Relaxed crystal structures

TiVC2 (R-3m), relaxed in r2SCAN+rVV10:
{"group": "R-3m", "cell": {"a": 2.984, "c": 14.662}, "sites": [["Ti", "3a", 0, 0, 0], ["V", "3b", 0, 0, 0.5], ["C", "6c", 0, 0, 0.2469]]}

Th2CBr (R-3m), relaxed in r2SCAN+rVV10:
{"group": "R-3m", "cell": {"a": 3.696, "c": 23.301}, "sites": [["C", "3a", 0, 0, 0], ["Br", "3b", 0, 0, 0.5], ["Th", "6c", 0, 0, 0.272]]}

Th2CF (R-3m), relaxed in r2SCAN+rVV10:
{"group": "R-3m", "cell": {"a": 3.716, "c": 18.082}, "sites": [["C", "3a", 0, 0, 0], ["F", "3b", 0, 0, 0.5], ["Th", "6c", 0, 0, 0.2554]]}

Zr2CCl (R-3m), relaxed in r2SCAN+rVV10:
{"group": "R-3m", "cell": {"a": 3.429, "c": 19.311}, "sites": [["C", "3a", 0, 0, 0], ["Cl", "3b", 0, 0, 0.5], ["Zr", "6c", 0, 0, 0.2747]]}

Zr2C (R-3m), no spin, relaxed in r2SCAN+rVV10:
{"group": "R-3m", "cell": {"a": 3.331, "c": 16.097}, "sites": [["C", "3a", 0, 0, 0], ["Zr", "6c", 0, 0, 0.2555]]}

Pa2CCl (R-3m), relaxed in r2SCAN+rVV10:
{"group": "R-3m", "cell": {"a": 3.342, "c": 22.998}, "sites": [["C", "3a", 0, 0, 0], ["Cl", "3b", 0, 0, 0.5], ["Pa", "6c", 0, 0, 0.2683]]}

Pa2CBr (R-3m), relaxed in r2SCAN+rVV10:
{"group": "R-3m", "cell": {"a": 3.397, "c": 23.689}, "sites": [["C", "3a", 0, 0, 0], ["Br", "3b", 0, 0, 0.5], ["Pa", "6c", 0, 0, 0.2711]]}

AcPaC2 (R-3m), relaxed in r2SCAN:
{"group": "R-3m", "cell": {"a": 3.762, "c": 18.909}, "sites": [["Ac", "3a", 0, 0, 0], ["Pa", "3b", 0, 0, 0.5], ["C", "6c", 0, 0, 0.2326]]}

Pa2CF (R-3m), relaxed in r2SCAN+rVV10:
{"group": "R-3m", "cell": {"a": 3.254, "c": 20.938}, "sites": [["C", "3a", 0, 0, 0], ["F", "3b", 0, 0, 0.5], ["Pa", "6c", 0, 0, 0.2606]]}

Th2CTe (R-3m), relaxed in r2SCAN:
{"group": "R-3m", "cell": {"a": 3.953, "c": 22.177}, "sites": [["C", "3a", 0, 0, 0], ["Te", "3b", 0, 0, 0.5], ["Th", "6c", 0, 0, 0.272]]}

Th2CSe (R-3m), relaxed in r2SCAN+rVV10:
{"group": "R-3m", "cell": {"a": 3.876, "c": 20.889}, "sites": [["C", "3a", 0, 0, 0], ["Se", "3b", 0, 0, 0.5], ["Th", "6c", 0, 0, 0.2671]]}

Th2CSb (R-3m), relaxed in r2SCAN:
{"group": "R-3m", "cell": {"a": 4.013, "c": 21.673}, "sites": [["C", "3a", 0, 0, 0], ["Sb", "3b", 0, 0, 0.5], ["Th", "6c", 0, 0, 0.2677]]}

Th2CAs (R-3m), relaxed in r2SCAN+rVV10:
{"group": "R-3m", "cell": {"a": 3.953, "c": 20.316}, "sites": [["C", "3a", 0, 0, 0], ["As", "3b", 0, 0, 0.5], ["Th", "6c", 0, 0, 0.2621]]}

Th2CAs (R-3m), relaxed in r2SCAN:
{"group": "R-3m", "cell": {"a": 3.965, "c": 20.366}, "sites": [["C", "3a", 0, 0, 0], ["As", "3b", 0, 0, 0.5], ["Th", "6c", 0, 0, 0.2621]]}

Th2GeC (R-3m), relaxed in r2SCAN:
{"group": "R-3m", "cell": {"a": 3.98, "c": 20.497}, "sites": [["C", "3a", 0, 0, 0], ["Ge", "3b", 0, 0, 0.5], ["Th", "6c", 0, 0, 0.2612]]}

Th2CAs (P63/mmc), relaxed in r2SCAN+rVV10:
{"group": "P6_3/mmc", "cell": {"a": 3.941, "c": 13.798}, "sites": [["Th", "4f", "1/3", "2/3", 0.6044], ["C", "2a", 0, 0, 0], ["As", "2c", "1/3", "2/3", 0.25]]}

Th2CAs (Fd-3m), relaxed in r2SCAN+rVV10:
{"group": "Fd-3m", "origin": 2, "cell": {"a": 11.365}, "sites": [["C", "16c", 0, 0, 0], ["As", "16d", 0.5, 0.5, 0.5], ["Th", "32e", 0.2376, 0.2376, 0.2376]]}

Th2CAs (I-42d), relaxed in r2SCAN+rVV10:
{"group": "I-42d", "cell": {"a": 8.584, "c": 9.33}, "sites": [["Th", "16e", 0.0648, 0.2883, 0.9505], ["C", "8c", 0, 0, 0.0785], ["As", "8d", 0.3928, 0.25, 0.125]]}
